Relaxed surfaces of HgInAlO4 (Imma)

Miller indices refer to the conventional cell with roughly a = 6.1 Å, b = 6.4 Å, c = 8.9 Å. A slab's termination, or an adsorbate's site, needn't be the most stable one. Unless it was free, the lattice is the bulk crystal's, which may come from another functional.

A (110) slab (8 Al, 8 Hg, 8 In and 32 O atoms), relaxed in r2SCAN with the first 26 atoms held:
56
Lattice="8.813 0 0 0 8.9052 0 0 0 23.128" pbc="T T F"
O 4.482 2.171 8.979
O 0.075 6.623 8.979
O 2.606 0.307 9.14
O 7.013 4.76 9.14
In 4.738 0 9.217
Al 2.535 2.226 9.217
In 0.332 4.453 9.217
Al 6.941 6.679 9.217
O 2.464 4.145 9.294
O 6.87 8.598 9.294
O 0.588 2.282 9.455
O 4.995 6.735 9.455
Hg 5.923 3.184 10.315
Hg 1.516 7.636 10.315
O 2.444 2.282 11.176
O 6.851 6.735 11.176
O 0.569 4.145 11.337
O 4.976 8.598 11.337
In 7.107 0 11.414
Al 0.498 2.226 11.414
In 2.701 4.453 11.414
Al 4.904 6.679 11.414
O 0.426 0.307 11.491
O 4.833 4.76 11.491
O 7.364 2.171 11.652
O 2.958 6.623 11.652
Hg 1.426 3.64 6.545
O 8.759 4.985 6.518
O 4.606 4.074 6.708
O 0.374 8.514 6.683
O 4.472 0.438 6.969
O 6.455 2.475 6.987
In 6.61 4.614 7.016
O 2.036 6.727 6.966
In 2.448 8.795 7.038
Hg 7.747 0.942 7.197
O 2.64 2.178 7.168
Al 4.633 2.284 7.175
Al 0.149 6.77 7.156
O 7.065 6.657 7.287
Hg 3.677 5.687 8.019
Hg 3.753 1.218 12.603
O 0.369 2.2 13.343
Hg 8.493 5.391 13.414
Al 7.285 2.314 13.476
O 4.802 6.626 13.457
Al 2.798 6.735 13.455
In 0.831 0.16 13.617
In 4.988 4.335 13.593
O 0.97 6.925 13.589
O 5.399 2.265 13.652
O 2.961 4.891 13.663
O 2.835 8.513 13.949
O 7.066 4.058 13.955
O 7.488 0.528 14.117
Hg 6.01 8.088 14.085

A (110) slab with H2O added as an adsorbate (8 Al, 2 H, 8 Hg, 8 In and 33 O atoms), relaxed in r2SCAN with the first 15 atoms held:
59
Lattice="8.813 0 0 0 8.9052 0 0 0 23.128" pbc="T T F"
Hg 1.426 3.64 6.542
O 8.759 4.985 6.515
O 4.606 4.074 6.705
O 0.374 8.514 6.68
O 4.472 0.438 6.966
O 6.455 2.475 6.984
In 6.61 4.614 7.013
O 2.036 6.727 6.963
In 2.448 8.795 7.035
Hg 7.747 0.942 7.194
O 2.64 2.178 7.165
Al 4.633 2.284 7.172
Al 0.149 6.77 7.153
O 7.065 6.657 7.283
Hg 3.677 5.687 8.016
O 4.443 2.211 9.035
O 0.112 6.557 9.012
In 4.806 0.01 9.1
O 2.658 0.327 9.126
O 7.048 4.729 9.104
O 6.927 8.624 9.084
Al 6.964 6.685 9.166
Al 2.52 2.234 9.336
O 2.455 4.19 9.334
O 5.036 6.739 9.366
O 0.643 2.311 9.537
In 0.288 4.432 9.482
Hg 5.946 3.184 10.348
Hg 1.556 7.644 10.28
O 6.921 6.77 11.08
In 7.287 8.886 11.103
O 2.538 2.292 11.26
Al 5.052 6.681 11.274
O 5.123 8.645 11.269
O 0.5 0.294 11.539
Al 0.599 2.255 11.459
O 0.616 4.183 11.526
In 2.735 4.468 11.521
O 4.891 4.784 11.523
O 3.133 6.69 11.516
O 7.42 2.086 11.605
Hg 3.968 1.216 12.589
O 0.452 2.211 13.346
Al 2.93 6.829 13.336
O 4.937 6.682 13.385
Al 7.373 2.296 13.454
O 1.082 6.96 13.531
In 0.89 0.177 13.647
O 5.508 2.341 13.649
In 5.166 4.448 13.633
O 3.011 5.002 13.633
Hg 8.64 5.417 13.589
O 2.92 8.571 13.886
O 7.229 4.055 13.966
Hg 6.171 8.125 13.996
O 7.597 0.578 14.243
H 3.428 4.383 15.269
O 4.277 4.217 15.755
H 4.327 3.266 15.913

A (110) slab with H2O added as an adsorbate (8 Al, 2 H, 8 Hg, 8 In and 33 O atoms), relaxed in r2SCAN with the first 15 atoms held:
59
Lattice="8.813 0 0 0 8.9052 0 0 0 23.128" pbc="T T F"
Hg 1.426 3.64 6.542
O 8.759 4.985 6.515
O 4.606 4.074 6.705
O 0.374 8.514 6.68
O 4.472 0.438 6.966
O 6.455 2.475 6.984
In 6.61 4.614 7.013
O 2.036 6.727 6.963
In 2.448 8.795 7.035
Hg 7.747 0.942 7.194
O 2.64 2.178 7.165
Al 4.633 2.284 7.172
Al 0.149 6.77 7.153
O 7.065 6.657 7.283
Hg 3.677 5.687 8.016
O 4.438 2.208 9.033
O 0.117 6.557 9.013
In 4.811 0.011 9.098
O 2.656 0.324 9.129
O 7.049 4.729 9.101
O 6.936 8.629 9.091
Al 6.971 6.688 9.165
Al 2.513 2.229 9.339
O 2.445 4.183 9.322
O 5.038 6.746 9.357
In 0.283 4.428 9.487
O 0.638 2.302 9.56
Hg 5.962 3.159 10.329
Hg 1.542 7.66 10.302
O 6.926 6.769 11.072
In 7.302 8.883 11.113
O 2.538 2.299 11.264
Al 5.055 6.679 11.262
O 5.13 8.642 11.261
Al 0.601 2.256 11.489
O 0.622 4.194 11.533
In 2.734 4.475 11.506
O 4.887 4.782 11.461
O 3.128 6.687 11.524
O 0.507 0.288 11.598
O 7.417 2.087 11.607
Hg 3.951 1.188 12.561
O 4.964 6.66 13.349
O 0.432 2.227 13.361
Al 2.964 6.804 13.352
Al 7.359 2.307 13.456
O 5.485 2.351 13.635
In 5.129 4.419 13.553
O 3.081 4.969 13.647
Hg 8.638 5.428 13.603
O 1.12 6.947 13.588
In 0.867 0.171 13.74
O 2.987 8.541 13.904
O 7.194 4.081 13.953
Hg 6.16 8.124 13.977
O 7.557 0.594 14.233
H 2.507 0.506 15.508
O 1.635 0.807 15.847
H 1.634 1.771 15.795

A (110) slab with H2O added as an adsorbate (8 Al, 2 H, 8 Hg, 8 In and 33 O atoms), relaxed in r2SCAN with the first 15 atoms held:
59
Lattice="8.813 0 0 0 8.9052 0 0 0 23.128" pbc="T T F"
Hg 1.426 3.64 6.542
O 8.759 4.985 6.515
O 4.606 4.074 6.705
O 0.374 8.514 6.68
O 4.472 0.438 6.966
O 6.455 2.475 6.984
In 6.61 4.614 7.013
O 2.036 6.727 6.963
In 2.448 8.795 7.035
Hg 7.747 0.942 7.194
O 2.64 2.178 7.165
Al 4.633 2.284 7.172
Al 0.149 6.77 7.153
O 7.065 6.657 7.283
Hg 3.677 5.687 8.016
O 4.442 2.207 9.033
O 0.115 6.558 9.011
In 4.813 0.006 9.097
O 2.658 0.325 9.127
O 7.049 4.727 9.1
O 6.934 8.628 9.102
Al 6.966 6.688 9.167
Al 2.516 2.231 9.328
O 2.451 4.185 9.325
O 5.035 6.741 9.366
O 0.638 2.307 9.544
In 0.287 4.432 9.479
Hg 5.967 3.164 10.329
Hg 1.558 7.641 10.289
O 6.922 6.759 11.072
In 7.287 8.868 11.136
O 2.537 2.294 11.253
Al 5.058 6.674 11.284
O 5.12 8.641 11.266
Al 0.596 2.255 11.466
O 0.617 4.187 11.523
In 2.73 4.473 11.516
O 4.889 4.767 11.482
O 3.132 6.684 11.528
O 0.503 0.29 11.551
O 7.405 2.077 11.627
Hg 3.985 1.226 12.523
O 0.464 2.225 13.339
O 4.957 6.671 13.358
Al 2.964 6.804 13.358
Al 7.391 2.293 13.477
In 5.131 4.421 13.577
O 3.082 4.968 13.646
Hg 8.636 5.422 13.603
O 1.118 6.936 13.557
In 0.89 0.172 13.661
O 5.494 2.326 13.722
O 7.197 4.069 13.941
O 2.929 8.57 13.893
Hg 6.189 8.107 14.059
O 7.636 0.581 14.235
H 3.922 0.194 15.236
H 4.997 1.294 15.302
O 4.731 0.459 15.735

A (110) slab with H2O added as an adsorbate (8 Al, 2 H, 8 Hg, 8 In and 33 O atoms), relaxed in r2SCAN with the first 15 atoms held:
59
Lattice="8.813 0 0 0 8.9052 0 0 0 23.128" pbc="T T F"
Hg 1.426 3.64 6.542
O 8.759 4.985 6.515
O 4.606 4.074 6.705
O 0.374 8.514 6.68
O 4.472 0.438 6.966
O 6.455 2.475 6.984
In 6.61 4.614 7.013
O 2.036 6.727 6.963
In 2.448 8.795 7.035
Hg 7.747 0.942 7.194
O 2.64 2.178 7.165
Al 4.633 2.284 7.172
Al 0.149 6.77 7.153
O 7.065 6.657 7.283
Hg 3.677 5.687 8.016
O 4.441 2.21 9.032
O 0.125 6.574 9.02
In 4.79 0.011 9.099
O 2.629 0.288 9.116
O 7.016 4.744 9.114
O 6.913 8.63 9.065
Al 6.961 6.7 9.174
Al 2.493 2.203 9.291
O 2.443 4.18 9.285
O 5.005 6.738 9.419
O 0.602 2.317 9.491
In 0.265 4.445 9.454
Hg 5.907 3.226 10.384
Hg 1.599 7.615 10.382
In 7.282 0.029 11.073
O 6.942 6.815 11.067
O 2.506 2.234 11.155
O 5.11 8.712 11.24
Al 5.085 6.724 11.34
Al 0.605 2.274 11.421
In 2.746 4.45 11.425
O 0.621 4.213 11.486
O 0.485 0.299 11.576
O 7.439 2.123 11.626
O 4.882 4.817 11.63
O 3.106 6.631 11.733
Hg 4.066 1.418 12.526
O 5.063 6.861 13.249
O 0.53 2.314 13.332
Al 7.434 2.412 13.472
O 2.929 3.814 13.457
H 2.173 3.22 13.645
Hg 8.694 5.536 13.608
Al 3.114 7.067 13.557
In 0.939 0.25 13.675
O 5.597 2.395 13.746
In 5.064 4.453 13.741
O 1.239 7.006 13.754
O 7.228 4.201 13.898
O 2.987 8.814 13.887
Hg 6.286 8.258 13.965
O 7.701 0.7 14.311
O 3.637 5.828 14.853
H 2.915 5.258 15.136

A (110) slab with H2O added as an adsorbate (8 Al, 2 H, 8 Hg, 8 In and 33 O atoms), relaxed in r2SCAN with the first 15 atoms held:
59
Lattice="8.813 0 0 0 8.9052 0 0 0 23.128" pbc="T T F"
Hg 1.426 3.64 6.542
O 8.759 4.985 6.515
O 4.606 4.074 6.705
O 0.374 8.514 6.68
O 4.472 0.438 6.966
O 6.455 2.475 6.984
In 6.61 4.614 7.013
O 2.036 6.727 6.963
In 2.448 8.795 7.035
Hg 7.747 0.942 7.194
O 2.64 2.178 7.165
Al 4.633 2.284 7.172
Al 0.149 6.77 7.153
O 7.065 6.657 7.283
Hg 3.677 5.687 8.016
O 4.443 2.21 9.035
O 0.112 6.557 9.012
In 4.807 0.01 9.101
O 2.657 0.326 9.126
O 7.046 4.729 9.104
O 6.927 8.624 9.086
Al 6.964 6.685 9.167
Al 2.52 2.233 9.336
O 2.455 4.189 9.333
O 5.036 6.739 9.366
O 0.643 2.309 9.537
In 0.287 4.431 9.478
Hg 5.944 3.184 10.35
Hg 1.554 7.644 10.281
O 6.921 6.771 11.079
In 7.287 8.887 11.105
O 2.538 2.293 11.26
Al 5.051 6.682 11.275
O 5.122 8.646 11.267
O 0.499 0.296 11.54
Al 0.599 2.256 11.46
O 0.616 4.184 11.523
In 2.733 4.469 11.522
O 4.89 4.785 11.52
O 3.131 6.691 11.516
O 7.418 2.087 11.605
Hg 3.969 1.216 12.589
O 0.451 2.215 13.346
Al 2.933 6.829 13.338
O 4.937 6.686 13.379
Al 7.372 2.301 13.454
O 1.085 6.961 13.531
In 0.889 0.18 13.649
In 5.151 4.447 13.633
O 3.019 5.002 13.636
Hg 8.633 5.426 13.58
O 5.505 2.34 13.655
O 2.92 8.572 13.889
O 7.221 4.064 13.952
Hg 6.172 8.127 13.992
O 7.596 0.581 14.241
H 3.443 4.344 15.361
O 4.315 4.187 15.788
H 4.388 3.232 15.914

A (110) slab with NH3 added as an adsorbate (8 Al, 3 H, 8 Hg, 8 In, 1 N and 32 O atoms), relaxed in r2SCAN with the first 15 atoms held:
60
Lattice="8.813 0 0 0 8.9052 0 0 0 23.128" pbc="T T F"
Hg 1.426 3.64 6.542
O 8.759 4.985 6.515
O 4.606 4.074 6.705
O 0.374 8.514 6.68
O 4.472 0.438 6.966
O 6.455 2.475 6.984
In 6.61 4.614 7.013
O 2.036 6.727 6.963
In 2.448 8.795 7.035
Hg 7.747 0.942 7.194
O 2.64 2.178 7.165
Al 4.633 2.284 7.172
Al 0.149 6.77 7.153
O 7.065 6.657 7.283
Hg 3.677 5.687 8.016
O 4.447 2.211 9.036
O 0.104 6.552 9.011
In 4.803 0.004 9.109
O 2.658 0.325 9.122
O 7.026 4.732 9.112
O 6.919 8.613 9.09
Al 6.95 6.681 9.177
Al 2.523 2.234 9.304
O 2.46 4.19 9.299
In 0.276 4.431 9.446
O 5.026 6.72 9.398
O 0.648 2.319 9.492
Hg 1.523 7.671 10.273
Hg 5.896 3.233 10.394
O 6.909 6.771 11.103
In 7.274 8.897 11.11
O 2.533 2.306 11.226
Al 5.04 6.691 11.323
O 5.107 8.651 11.275
Al 0.595 2.272 11.416
O 0.491 0.327 11.51
O 0.631 4.203 11.482
In 2.739 4.475 11.459
O 3.103 6.674 11.507
O 7.43 2.109 11.555
O 4.862 4.78 11.668
Hg 3.99 1.308 12.574
O 0.461 2.258 13.303
Al 2.883 6.952 13.298
Al 7.392 2.33 13.404
O 4.856 6.736 13.382
Hg 8.642 5.494 13.518
O 1.039 7.074 13.476
In 0.874 0.254 13.638
O 5.553 2.358 13.601
O 2.766 5.121 13.621
In 5.234 4.469 13.803
O 7.304 4.078 13.906
O 2.904 8.665 13.853
Hg 6.114 8.182 13.984
O 7.584 0.605 14.186
H 2.914 4.743 14.528
N 4.286 4.476 15.685
H 4.565 3.663 16.223
H 4.509 5.282 16.26

A (110) slab with NH3 added as an adsorbate (8 Al, 3 H, 8 Hg, 8 In, 1 N and 32 O atoms), relaxed in r2SCAN with the first 15 atoms held:
60
Lattice="8.813 0 0 0 8.9052 0 0 0 23.128" pbc="T T F"
Hg 1.426 3.64 6.542
O 8.759 4.985 6.515
O 4.606 4.074 6.705
O 0.374 8.514 6.68
O 4.472 0.438 6.966
O 6.455 2.475 6.984
In 6.61 4.614 7.013
O 2.036 6.727 6.963
In 2.448 8.795 7.035
Hg 7.747 0.942 7.194
O 2.64 2.178 7.165
Al 4.633 2.284 7.172
Al 0.149 6.77 7.153
O 7.065 6.657 7.283
Hg 3.677 5.687 8.016
O 4.443 2.209 9.036
O 0.112 6.557 9.011
In 4.804 0.007 9.101
O 2.657 0.327 9.126
O 7.048 4.73 9.105
O 6.925 8.622 9.081
Al 6.962 6.683 9.167
Al 2.521 2.234 9.336
O 2.458 4.19 9.338
O 5.037 6.736 9.372
O 0.644 2.311 9.535
In 0.288 4.431 9.475
Hg 1.553 7.641 10.275
Hg 5.934 3.197 10.354
O 6.924 6.773 11.082
In 7.289 8.89 11.095
O 2.536 2.294 11.261
Al 5.054 6.68 11.286
O 5.125 8.649 11.269
O 0.499 0.299 11.534
Al 0.596 2.259 11.456
O 0.613 4.185 11.521
In 2.733 4.473 11.527
O 4.892 4.785 11.539
O 3.131 6.699 11.51
O 7.415 2.088 11.601
Hg 3.962 1.216 12.583
O 0.446 2.217 13.343
Al 2.925 6.829 13.33
Al 7.365 2.306 13.445
O 4.937 6.701 13.37
O 1.074 6.963 13.515
In 0.886 0.182 13.637
O 3.016 5.011 13.633
Hg 8.622 5.423 13.557
O 5.501 2.329 13.661
In 5.11 4.44 13.668
O 2.913 8.568 13.904
O 7.213 4.061 13.953
Hg 6.168 8.144 13.976
O 7.595 0.591 14.256
N 4.712 4.214 15.945
H 3.707 4.34 16.012
H 4.936 3.236 16.096
H 5.178 4.774 16.647

A (110) slab with NH3 added as an adsorbate (8 Al, 3 H, 8 Hg, 8 In, 1 N and 32 O atoms), relaxed in r2SCAN with the first 15 atoms held:
60
Lattice="8.813 0 0 0 8.9052 0 0 0 23.128" pbc="T T F"
Hg 1.426 3.64 6.542
O 8.759 4.985 6.515
O 4.606 4.074 6.705
O 0.374 8.514 6.68
O 4.472 0.438 6.966
O 6.455 2.475 6.984
In 6.61 4.614 7.013
O 2.036 6.727 6.963
In 2.448 8.795 7.035
Hg 7.747 0.942 7.194
O 2.64 2.178 7.165
Al 4.633 2.284 7.172
Al 0.149 6.77 7.153
O 7.065 6.657 7.283
Hg 3.677 5.687 8.016
O 4.437 2.209 9.033
O 0.117 6.558 9.014
In 4.812 0.012 9.099
O 2.655 0.326 9.13
O 7.048 4.729 9.101
O 6.939 8.63 9.092
Al 6.972 6.688 9.164
Al 2.51 2.229 9.342
O 2.442 4.181 9.319
O 5.039 6.748 9.355
In 0.282 4.427 9.487
O 0.636 2.3 9.567
Hg 5.96 3.156 10.327
Hg 1.529 7.675 10.308
O 6.928 6.769 11.071
In 7.307 8.883 11.114
O 2.538 2.305 11.267
Al 5.055 6.684 11.259
O 5.133 8.645 11.26
Al 0.6 2.26 11.497
O 0.62 4.201 11.534
In 2.733 4.478 11.502
O 4.887 4.785 11.454
O 3.123 6.684 11.514
O 0.506 0.291 11.624
O 7.414 2.088 11.608
Hg 3.937 1.18 12.575
O 4.968 6.667 13.337
Al 2.957 6.811 13.34
O 0.423 2.24 13.365
Al 7.352 2.311 13.453
In 5.129 4.428 13.542
O 5.479 2.363 13.625
O 3.083 4.979 13.648
Hg 8.634 5.429 13.6
O 1.115 6.947 13.601
In 0.899 0.188 13.774
O 2.984 8.538 13.886
O 7.19 4.083 13.973
Hg 6.15 8.141 13.966
O 7.541 0.612 14.261
H 1.224 1.919 15.802
N 1.274 0.915 15.949
H 2.222 0.663 16.201
H 0.632 0.658 16.686

A (110) slab (8 Al, 8 Hg, 8 In and 32 O atoms), relaxed in r2SCAN with the first 15 atoms held:
56
Lattice="8.813 0 0 0 8.9052 0 0 0 23.128" pbc="T T F"
Hg 1.426 3.64 6.542
O 8.759 4.985 6.515
O 4.606 4.074 6.705
O 0.374 8.514 6.68
O 4.472 0.438 6.966
O 6.455 2.475 6.984
In 6.61 4.614 7.013
O 2.036 6.727 6.963
In 2.448 8.795 7.035
Hg 7.747 0.942 7.194
O 2.64 2.178 7.165
Al 4.633 2.284 7.172
Al 0.149 6.77 7.153
O 7.065 6.657 7.283
Hg 3.677 5.687 8.016
O 4.441 2.21 9.034
O 0.115 6.558 9.013
In 4.807 0.012 9.101
O 2.656 0.326 9.128
O 7.049 4.729 9.103
O 6.929 8.627 9.087
Al 6.966 6.687 9.165
Al 2.517 2.23 9.341
O 2.451 4.187 9.331
O 5.036 6.745 9.361
O 0.641 2.308 9.548
In 0.286 4.432 9.487
Hg 5.959 3.165 10.335
Hg 1.561 7.64 10.288
O 6.922 6.771 11.075
In 7.29 8.885 11.107
O 2.54 2.292 11.264
Al 5.053 6.683 11.266
O 5.123 8.645 11.267
Al 0.602 2.254 11.47
O 0.621 4.185 11.534
In 2.736 4.467 11.517
O 4.894 4.785 11.48
O 3.132 6.684 11.528
O 0.503 0.287 11.552
O 7.422 2.086 11.61
Hg 3.951 1.189 12.604
O 0.446 2.208 13.351
O 4.949 6.678 13.375
Al 2.954 6.806 13.358
Al 7.372 2.297 13.462
O 5.501 2.34 13.635
In 5.128 4.413 13.57
O 3.084 4.971 13.648
Hg 8.63 5.412 13.609
O 1.103 6.929 13.553
In 0.892 0.164 13.659
O 2.921 8.553 13.897
O 7.194 4.065 13.969
Hg 6.176 8.121 13.993
O 7.596 0.577 14.241
